Relaxed structures from a DFT study of the Pd vacancy on Pd/Si-terminated Fe2P-type Pd2Si(11-21)

They can include metastable forms and reference structures, such as a clean host or a free molecule. Learned potentials proposed many of the starting structures, and made any amorphous part.

A slab (Pd71Si36), relaxed in r2SCAN with the first 42 atoms held:
107
Lattice="4.9981 14.5252 0 -8.5377 7.2626 0 0 0 23" pbc="T T F"
Si -1.527 6.855 6.5
Si -2.707 14.118 6.5
Si 4.651 14.117 6.5
Pd -7.298 8.72 6.57
Pd 0.06 8.72 6.57
Pd -1.12 15.982 6.57
Pd -5.493 10.842 7.006
Pd 1.865 10.842 7.006
Pd 0.685 18.105 7.006
Pd -1.606 4.472 7.059
Pd -3.866 6.394 7.059
Pd -2.786 11.734 7.059
Pd -5.046 13.657 7.059
Pd 2.312 13.657 7.059
Pd -3.966 18.997 7.059
Pd -1.467 1.68 7.435
Pd -6.644 6.084 7.435
Pd 0.713 6.084 7.435
Pd -2.647 8.942 7.435
Pd -0.466 13.347 7.435
Pd -3.827 16.205 7.435
Si 0.486 3.455 7.688
Si -5.206 8.296 7.688
Si 2.152 8.297 7.688
Si -0.694 10.717 7.688
Si 0.972 15.559 7.688
Si -1.874 17.98 7.688
Si -3.193 4.896 8.876
Pd -1.606 6.761 8.946
Si -4.373 12.159 8.876
Si 2.985 12.159 8.876
Pd -2.786 14.024 8.946
Pd 4.572 14.024 8.946
Pd -7.159 8.884 9.382
Pd 0.199 8.884 9.382
Pd -4.452 9.776 9.435
Pd 2.905 9.776 9.435
Pd -6.712 11.698 9.435
Pd 0.646 11.698 9.435
Pd -0.981 16.146 9.382
Pd 1.726 17.038 9.435
Pd -0.534 18.961 9.435
Pd -5.449 14.247 9.841
Si -1.153 1.546 9.922
Pd -0.957 4.142 9.9
Pd -4.27 6.986 9.855
Si -2.323 8.838 9.897
Pd -2.149 11.417 9.929
Pd 1.906 14.246 9.867
Si -3.506 16.081 9.929
Pd -3.32 18.667 9.908
Si 0.515 6.342 9.994
Si -6.833 6.353 9.978
Si -0.658 13.612 9.983
Si -6.129 10.12 11.242
Si 0.052 17.381 11.246
Si 1.235 10.129 11.251
Pd -3.382 4.729 11.351
Pd -4.588 11.988 11.381
Pd 2.8 11.988 11.374
Pd 0.117 2.252 11.826
Pd -6.138 7.748 11.808
Pd 1.228 7.744 11.788
Pd -1.067 9.511 11.814
Pd -2.585 13.91 11.763
Pd 4.786 13.921 11.762
Pd 0.021 15.001 11.819
Pd -2.242 16.793 11.839
Pd -1.316 6.578 11.946
Pd 2.348 16.565 12.045
Pd -3.812 9.322 12.058
Pd -0.052 12.131 12.112
Pd -4.999 16.584 12.059
Pd -1.225 19.408 12.104
Pd 1.08 4.885 12.151
Si -3.849 6.85 12.413
Si -5.072 14.105 12.423
Si 2.304 14.095 12.441
Si -1.282 4.24 12.528
Si -2.444 11.559 12.58
Si -3.612 18.83 12.578
Pd -5.936 10.113 13.706
Pd 1.409 10.097 13.714
Pd 0.242 17.385 13.714
Si -0.194 8.157 13.788
Si -7.513 8.255 13.869
Si -1.347 15.511 13.889
Pd -3.13 5.137 14.124
Pd -2.514 7.922 14.129
Pd -3.713 15.184 14.108
Pd 3.678 15.226 14.11
Pd -4.302 12.372 14.18
Pd 3.037 12.375 14.19
Pd -1.564 13.195 14.271
Pd -2.751 20.46 14.267
Si -2.447 2.767 14.427
Pd -0.06 3.317 14.389
Pd -5.229 7.303 14.37
Pd 2.026 7.268 14.358
Pd -1.265 10.421 14.422
Pd 0.946 14.563 14.38
Si -4.813 17.284 14.434
Si -5.579 4.971 14.525
Si -3.641 9.997 14.469
Si -6.747 12.233 14.487
Si 0.598 12.217 14.533
Pd -2.435 17.692 14.46

A slab (Pd71Si36), relaxed in r2SCAN with the first 42 atoms held:
107
Lattice="4.9981 14.5252 0 -8.5377 7.2626 0 0 0 23" pbc="T T F"
Si -1.527 6.855 6.5
Si -2.707 14.118 6.5
Si 4.651 14.117 6.5
Pd -7.298 8.72 6.57
Pd 0.06 8.72 6.57
Pd -1.12 15.982 6.57
Pd -5.493 10.842 7.006
Pd 1.865 10.842 7.006
Pd 0.685 18.105 7.006
Pd -1.606 4.472 7.059
Pd -3.866 6.394 7.059
Pd -2.786 11.734 7.059
Pd -5.046 13.657 7.059
Pd 2.312 13.657 7.059
Pd -3.966 18.997 7.059
Pd -1.467 1.68 7.435
Pd -6.644 6.084 7.435
Pd 0.713 6.084 7.435
Pd -2.647 8.942 7.435
Pd -0.466 13.347 7.435
Pd -3.827 16.205 7.435
Si 0.486 3.455 7.688
Si -5.206 8.296 7.688
Si 2.152 8.297 7.688
Si -0.694 10.717 7.688
Si 0.972 15.559 7.688
Si -1.874 17.98 7.688
Si -3.193 4.896 8.876
Pd -1.606 6.761 8.946
Si -4.373 12.159 8.876
Si 2.985 12.159 8.876
Pd -2.786 14.024 8.946
Pd 4.572 14.024 8.946
Pd -7.159 8.884 9.382
Pd 0.199 8.884 9.382
Pd -4.452 9.776 9.435
Pd 2.905 9.776 9.435
Pd -6.712 11.698 9.435
Pd 0.646 11.698 9.435
Pd -0.981 16.146 9.382
Pd 1.726 17.038 9.435
Pd -0.534 18.961 9.435
Pd -0.959 4.125 9.924
Pd -4.272 6.982 9.853
Si -2.337 8.805 9.945
Pd -2.143 11.399 9.905
Pd -5.443 14.241 9.868
Pd 1.913 14.242 9.878
Si -3.521 16.067 9.942
Pd -3.326 18.669 9.906
Si -1.147 1.544 10
Si -6.837 6.357 9.954
Si 0.521 6.356 9.97
Si -0.648 13.628 9.967
Si 1.238 10.117 11.239
Si 0.048 17.381 11.232
Si -6.144 10.124 11.252
Pd -3.386 4.715 11.369
Pd -4.554 11.967 11.384
Pd 2.799 11.978 11.392
Pd -1.423 6.672 11.749
Pd -6.171 7.748 11.791
Pd 1.195 7.736 11.816
Pd -1.056 9.541 11.834
Pd -2.601 13.943 11.753
Pd 4.739 13.968 11.766
Pd 0.008 15.009 11.823
Pd -2.251 16.818 11.83
Pd 0.093 2.322 11.988
Pd 1.169 4.903 12.085
Pd -3.834 9.251 12.07
Pd -0.029 12.176 12.066
Pd -5.024 16.541 12.081
Pd 2.321 16.545 12.059
Pd -1.207 19.45 12.073
Si -3.954 6.777 12.454
Si -2.394 11.582 12.509
Si -5.116 14.047 12.457
Si 2.255 14.057 12.49
Si -3.593 18.85 12.53
Si -1.238 4.314 12.557
Pd -6.068 10.199 13.707
Pd 1.287 10.228 13.693
Pd 0.097 17.472 13.689
Si -7.531 8.23 13.834
Si -0.239 8.272 13.87
Si -1.419 15.549 13.871
Pd -2.517 7.757 14.129
Pd -3.724 15.031 14.127
Pd 3.689 15.183 14.106
Pd -2.982 4.965 14.191
Pd -0.249 5.89 14.218
Pd -4.082 12.137 14.228
Pd 3.215 12.237 14.214
Pd -1.441 13.204 14.239
Pd -2.658 20.451 14.248
Si -6.457 12.528 14.312
Si -2.627 2.589 14.435
Si -5.439 5.152 14.431
Pd -5.275 7.543 14.421
Pd -1.55 10.4 14.42
Si 0.786 12.455 14.396
Pd 0.925 14.844 14.421
Pd -2.716 17.659 14.432
Pd 2.047 7.632 14.455
Si -3.836 9.72 14.544
Si -5.013 17.038 14.53

A slab (Pd71Si36), relaxed in r2SCAN with the first 42 atoms held:
107
Lattice="4.9981 14.5252 0 -8.5377 7.2626 0 0 0 23" pbc="T T F"
Si -1.527 6.855 6.5
Si -2.707 14.118 6.5
Si 4.651 14.117 6.5
Pd -7.298 8.72 6.57
Pd 0.06 8.72 6.57
Pd -1.12 15.982 6.57
Pd -5.493 10.842 7.006
Pd 1.865 10.842 7.006
Pd 0.685 18.105 7.006
Pd -1.606 4.472 7.059
Pd -3.866 6.394 7.059
Pd -2.786 11.734 7.059
Pd -5.046 13.657 7.059
Pd 2.312 13.657 7.059
Pd -3.966 18.997 7.059
Pd -1.467 1.68 7.435
Pd -6.644 6.084 7.435
Pd 0.713 6.084 7.435
Pd -2.647 8.942 7.435
Pd -0.466 13.347 7.435
Pd -3.827 16.205 7.435
Si 0.486 3.455 7.688
Si -5.206 8.296 7.688
Si 2.152 8.297 7.688
Si -0.694 10.717 7.688
Si 0.972 15.559 7.688
Si -1.874 17.98 7.688
Si -3.193 4.896 8.876
Pd -1.606 6.761 8.946
Si -4.373 12.159 8.876
Si 2.985 12.159 8.876
Pd -2.786 14.024 8.946
Pd 4.572 14.024 8.946
Pd -7.159 8.884 9.382
Pd 0.199 8.884 9.382
Pd -4.452 9.776 9.435
Pd 2.905 9.776 9.435
Pd -6.712 11.698 9.435
Pd 0.646 11.698 9.435
Pd -0.981 16.146 9.382
Pd 1.726 17.038 9.435
Pd -0.534 18.961 9.435
Pd -2.139 11.43 9.838
Pd -0.957 4.167 9.853
Si -6.827 6.372 9.924
Si 0.557 6.385 9.9
Pd -4.294 6.982 9.903
Si -0.641 13.642 9.93
Pd -5.462 14.235 9.928
Pd 1.883 14.242 9.91
Pd -3.32 18.689 9.865
Si -1.171 1.538 9.976
Si -2.36 8.789 9.992
Si -3.532 16.06 9.98
Si -6.101 10.097 11.243
Si 0.075 17.362 11.247
Si 1.263 10.105 11.252
Pd -3.329 4.683 11.35
Pd -4.508 11.92 11.38
Pd 2.846 11.949 11.374
Pd 0.096 2.446 11.806
Pd -6.333 7.737 11.826
Pd 1.023 7.733 11.816
Pd -1.088 9.714 11.787
Pd -2.938 14.208 11.762
Pd 4.43 14.222 11.762
Pd -0.14 15.002 11.839
Pd -2.269 16.95 11.819
Pd -1.838 7.02 11.946
Pd -1.102 19.498 12.045
Pd 1.274 4.993 12.058
Pd 0.094 12.247 12.059
Pd -5.091 16.421 12.113
Pd 2.28 16.43 12.106
Pd -3.887 9.115 12.155
Si -1.16 4.56 12.41
Si -2.342 11.777 12.42
Si -3.534 19.058 12.438
Si -4.149 6.677 12.531
Si -5.278 13.966 12.581
Si 2.088 13.98 12.578
Pd -6.148 10.284 13.707
Pd 1.197 10.27 13.715
Pd 0.04 17.549 13.715
Si -0.457 8.375 13.787
Si -7.73 8.43 13.867
Si -1.554 15.679 13.887
Pd -2.97 4.998 14.122
Pd -0.319 6.047 14.127
Pd -1.497 13.289 14.105
Pd -2.64 20.592 14.107
Pd 3.186 12.243 14.189
Pd -4.179 12.262 14.179
Pd -3.805 15.093 14.273
Pd 3.554 15.086 14.27
Pd -0.502 3.266 14.366
Si -5.417 5.288 14.428
Pd -5.26 7.732 14.393
Pd 1.947 7.683 14.428
Pd -1.701 10.419 14.352
Si 0.755 12.546 14.432
Pd -2.862 17.788 14.377
Si -2.746 2.547 14.53
Si -3.93 9.822 14.495
Si -6.626 12.532 14.469
Pd 0.772 14.956 14.466
Si -5.12 17.069 14.537

A slab (Pd71Si36), relaxed in r2SCAN with the first 42 atoms held:
107
Lattice="4.9981 14.5252 0 -8.5377 7.2626 0 0 0 23" pbc="T T F"
Si -1.527 6.855 6.5
Si -2.707 14.118 6.5
Si 4.651 14.117 6.5
Pd -7.298 8.72 6.57
Pd 0.06 8.72 6.57
Pd -1.12 15.982 6.57
Pd -5.493 10.842 7.006
Pd 1.865 10.842 7.006
Pd 0.685 18.105 7.006
Pd -1.606 4.472 7.059
Pd -3.866 6.394 7.059
Pd -2.786 11.734 7.059
Pd -5.046 13.657 7.059
Pd 2.312 13.657 7.059
Pd -3.966 18.997 7.059
Pd -1.467 1.68 7.435
Pd -6.644 6.084 7.435
Pd 0.713 6.084 7.435
Pd -2.647 8.942 7.435
Pd -0.466 13.347 7.435
Pd -3.827 16.205 7.435
Si 0.486 3.455 7.688
Si -5.206 8.296 7.688
Si 2.152 8.297 7.688
Si -0.694 10.717 7.688
Si 0.972 15.559 7.688
Si -1.874 17.98 7.688
Si -3.193 4.896 8.876
Pd -1.606 6.761 8.946
Si -4.373 12.159 8.876
Si 2.985 12.159 8.876
Pd -2.786 14.024 8.946
Pd 4.572 14.024 8.946
Pd -7.159 8.884 9.382
Pd 0.199 8.884 9.382
Pd -4.452 9.776 9.435
Pd 2.905 9.776 9.435
Pd -6.712 11.698 9.435
Pd 0.646 11.698 9.435
Pd -0.981 16.146 9.382
Pd 1.726 17.038 9.435
Pd -0.534 18.961 9.435
Pd -0.961 4.163 9.851
Si 0.528 6.367 9.947
Pd -4.311 6.977 9.926
Pd -2.146 11.436 9.868
Si -0.654 13.625 9.946
Pd -5.482 14.237 9.905
Pd 1.884 14.236 9.908
Pd -3.324 18.696 9.878
Si -1.166 1.534 9.955
Si -6.83 6.379 10.001
Si -2.345 8.799 9.969
Si -3.518 16.073 9.967
Si 1.252 10.104 11.239
Si 0.074 17.357 11.231
Si -6.096 10.083 11.251
Pd -3.341 4.676 11.369
Pd -4.533 11.949 11.384
Pd 2.836 11.947 11.392
Pd -1.734 6.934 11.746
Pd -2.908 14.201 11.749
Pd 0.101 2.416 11.793
Pd 1.046 7.748 11.838
Pd -1.091 9.685 11.817
Pd 4.48 14.187 11.764
Pd -0.117 14.997 11.835
Pd -2.259 16.942 11.825
Pd -6.259 7.729 11.991
Pd 1.21 4.961 12.066
Pd -3.883 9.205 12.086
Pd 0.06 12.219 12.077
Pd -5.051 16.448 12.067
Pd 2.317 16.45 12.073
Pd -1.119 19.471 12.053
Si -1.213 4.455 12.452
Si -2.389 11.737 12.458
Si -5.264 14.019 12.513
Si 2.103 13.999 12.54
Si -3.56 19.013 12.488
Si -4.078 6.736 12.561
Pd -6.032 10.185 13.708
Pd 1.354 10.19 13.692
Pd 0.155 17.444 13.686
Si -7.733 8.427 13.844
Si -0.325 8.373 13.881
Si -1.492 15.639 13.883
Pd -0.459 6.04 14.118
Pd -1.619 13.28 14.113
Pd -2.669 20.616 14.1
Pd -3.139 5.121 14.186
Pd -2.671 7.972 14.22
Pd 3.05 12.4 14.212
Pd -4.425 12.45 14.225
Pd -3.797 15.224 14.24
Pd 3.551 15.187 14.248
Si -3.674 10.162 14.315
Si -2.587 2.711 14.439
Pd -0.256 3.279 14.416
Si -5.545 5.111 14.425
Pd 1.989 7.431 14.428
Pd -1.335 10.526 14.448
Pd 0.802 14.716 14.442
Si -4.914 17.286 14.407
Pd -2.585 17.833 14.418
Si 1.687 5.058 14.534
Si 0.567 12.339 14.517

A slab (Pd71Si36), relaxed in r2SCAN with the first 42 atoms held:
107
Lattice="4.9981 14.5252 0 -8.5377 7.2626 0 0 0 23" pbc="T T F"
Si -1.527 6.855 6.5
Si -2.707 14.118 6.5
Si 4.651 14.117 6.5
Pd -7.298 8.72 6.57
Pd 0.06 8.72 6.57
Pd -1.12 15.982 6.57
Pd -5.493 10.842 7.006
Pd 1.865 10.842 7.006
Pd 0.685 18.105 7.006
Pd -1.606 4.472 7.059
Pd -3.866 6.394 7.059
Pd -2.786 11.734 7.059
Pd -5.046 13.657 7.059
Pd 2.312 13.657 7.059
Pd -3.966 18.997 7.059
Pd -1.467 1.68 7.435
Pd -6.644 6.084 7.435
Pd 0.713 6.084 7.435
Pd -2.647 8.942 7.435
Pd -0.466 13.347 7.435
Pd -3.827 16.205 7.435
Si 0.486 3.455 7.688
Si -5.206 8.296 7.688
Si 2.152 8.297 7.688
Si -0.694 10.717 7.688
Si 0.972 15.559 7.688
Si -1.874 17.98 7.688
Si -3.193 4.896 8.876
Pd -1.606 6.761 8.946
Si -4.373 12.159 8.876
Si 2.985 12.159 8.876
Pd -2.786 14.024 8.946
Pd 4.572 14.024 8.946
Pd -7.159 8.884 9.382
Pd 0.199 8.884 9.382
Pd -4.452 9.776 9.435
Pd 2.905 9.776 9.435
Pd -6.712 11.698 9.435
Pd 0.646 11.698 9.435
Pd -0.981 16.146 9.382
Pd 1.726 17.038 9.435
Pd -0.534 18.961 9.435
Pd -0.961 4.155 9.861
Si -6.823 6.375 9.941
Si 0.536 6.371 9.925
Pd -4.296 6.981 9.898
Pd -2.167 11.448 9.886
Si -0.648 13.634 9.944
Pd -5.458 14.224 9.926
Pd 1.885 14.242 9.906
Pd -3.318 18.684 9.865
Si -1.173 1.53 9.975
Si -2.349 8.804 9.969
Si -3.531 16.059 9.975
Si -6.099 10.102 11.25
Si 0.074 17.363 11.248
Si 1.271 10.106 11.25
Pd -3.338 4.687 11.376
Pd 2.849 11.949 11.368
Pd -4.543 11.935 11.48
Pd -1.768 6.981 11.745
Pd 0.1 2.416 11.815
Pd -6.288 7.745 11.836
Pd 1.038 7.74 11.812
Pd -1.063 9.707 11.786
Pd -2.912 14.166 11.773
Pd 4.468 14.19 11.754
Pd -0.125 14.999 11.841
Pd -2.261 16.935 11.817
Pd 1.236 4.979 12.06
Pd -3.871 9.183 12.12
Pd 0.112 12.234 12.069
Pd -5.078 16.435 12.096
Pd 2.287 16.439 12.101
Pd -1.095 19.498 12.065
Si -1.199 4.466 12.439
Si -2.357 11.778 12.425
Si -3.531 19.017 12.436
Si -4.092 6.709 12.582
Si -5.297 13.978 12.561
Si 2.106 13.978 12.575
Pd 1.217 10.244 13.727
Pd -6.052 10.331 13.701
Pd 0.032 17.515 13.713
Si -0.395 8.387 13.821
Si -7.707 8.411 13.868
Si -1.563 15.643 13.879
Pd -0.4 6.022 14.092
Pd -1.459 13.265 14.08
Pd -2.68 20.548 14.119
Pd -3.016 4.94 14.209
Pd 3.198 12.217 14.178
Pd -3.84 15.065 14.225
Pd -2.644 7.76 14.287
Pd -1.714 10.467 14.341
Pd 3.568 15.079 14.252
Pd -0.432 3.228 14.398
Si -5.437 5.262 14.443
Pd 1.933 7.599 14.425
Si 0.773 12.522 14.448
Pd -2.864 17.748 14.389
Si -2.722 2.536 14.533
Si 1.782 5.206 14.469
Pd -5.426 7.684 14.467
Pd 0.792 14.935 14.471
Si -3.929 9.731 14.559
Si -5.118 17.029 14.552

A slab (Pd71Si36), relaxed in r2SCAN with the first 42 atoms held:
107
Lattice="4.9981 14.5252 0 -8.5377 7.2626 0 0 0 23" pbc="T T F"
Si -1.527 6.855 6.5
Si -2.707 14.118 6.5
Si 4.651 14.117 6.5
Pd -7.298 8.72 6.57
Pd 0.06 8.72 6.57
Pd -1.12 15.982 6.57
Pd -5.493 10.842 7.006
Pd 1.865 10.842 7.006
Pd 0.685 18.105 7.006
Pd -1.606 4.472 7.059
Pd -3.866 6.394 7.059
Pd -2.786 11.734 7.059
Pd -5.046 13.657 7.059
Pd 2.312 13.657 7.059
Pd -3.966 18.997 7.059
Pd -1.467 1.68 7.435
Pd -6.644 6.084 7.435
Pd 0.713 6.084 7.435
Pd -2.647 8.942 7.435
Pd -0.466 13.347 7.435
Pd -3.827 16.205 7.435
Si 0.486 3.455 7.688
Si -5.206 8.296 7.688
Si 2.152 8.297 7.688
Si -0.694 10.717 7.688
Si 0.972 15.559 7.688
Si -1.874 17.98 7.688
Si -3.193 4.896 8.876
Pd -1.606 6.761 8.946
Si -4.373 12.159 8.876
Si 2.985 12.159 8.876
Pd -2.786 14.024 8.946
Pd 4.572 14.024 8.946
Pd -7.159 8.884 9.382
Pd 0.199 8.884 9.382
Pd -4.452 9.776 9.435
Pd 2.905 9.776 9.435
Pd -6.712 11.698 9.435
Pd 0.646 11.698 9.435
Pd -0.981 16.146 9.382
Pd 1.726 17.038 9.435
Pd -0.534 18.961 9.435
Si -1.15 1.55 9.941
Pd -0.958 4.141 9.895
Pd -4.28 6.981 9.864
Si -2.334 8.815 9.924
Pd -2.161 11.419 9.925
Pd -5.426 14.222 9.889
Pd 1.901 14.246 9.867
Si -3.514 16.072 9.943
Pd -3.32 18.67 9.905
Si -6.84 6.349 9.977
Si 0.528 6.355 9.972
Si -0.659 13.614 9.978
Si -6.123 10.123 11.249
Si 1.236 10.135 11.249
Si 0.053 17.381 11.248
Pd -3.376 4.72 11.376
Pd 2.799 11.991 11.369
Pd -4.569 11.957 11.483
Pd -1.37 6.645 11.745
Pd 0.119 2.299 11.835
Pd -6.169 7.746 11.816
Pd 1.214 7.767 11.788
Pd -1.061 9.531 11.81
Pd -2.631 13.93 11.773
Pd 4.743 13.957 11.754
Pd 0.004 15.008 11.819
Pd -2.248 16.809 11.839
Pd 1.144 4.913 12.115
Pd -3.819 9.281 12.06
Pd -0.039 12.148 12.094
Pd -5.015 16.595 12.069
Pd 2.349 16.571 12.065
Pd -1.216 19.417 12.099
Si -3.936 6.797 12.443
Si -5.075 14.086 12.435
Si 2.263 14.091 12.441
Si -1.259 4.304 12.58
Si -2.429 11.545 12.557
Si -3.616 18.849 12.573
Pd 1.379 10.116 13.725
Pd -5.905 10.219 13.7
Pd 0.211 17.374 13.712
Si -0.194 8.227 13.824
Si -7.535 8.276 13.871
Si -1.381 15.501 13.882
Pd -2.526 7.84 14.096
Pd -3.744 15.215 14.084
Pd 3.64 15.182 14.123
Pd -3.176 5.086 14.21
Pd 3.01 12.384 14.18
Pd -1.583 13.16 14.22
Pd -2.759 20.475 14.245
Pd -0.449 5.906 14.282
Pd 2.071 7.27 14.35
Si -2.47 2.745 14.443
Pd -5.278 7.371 14.402
Pd -1.35 10.398 14.419
Pd 0.907 14.561 14.394
Si -4.841 17.296 14.447
Pd -0.081 3.149 14.462
Si -5.593 4.996 14.528
Si -3.687 9.857 14.472
Si 0.561 12.218 14.545
Pd -2.461 17.709 14.464
Si 1.705 4.962 14.551
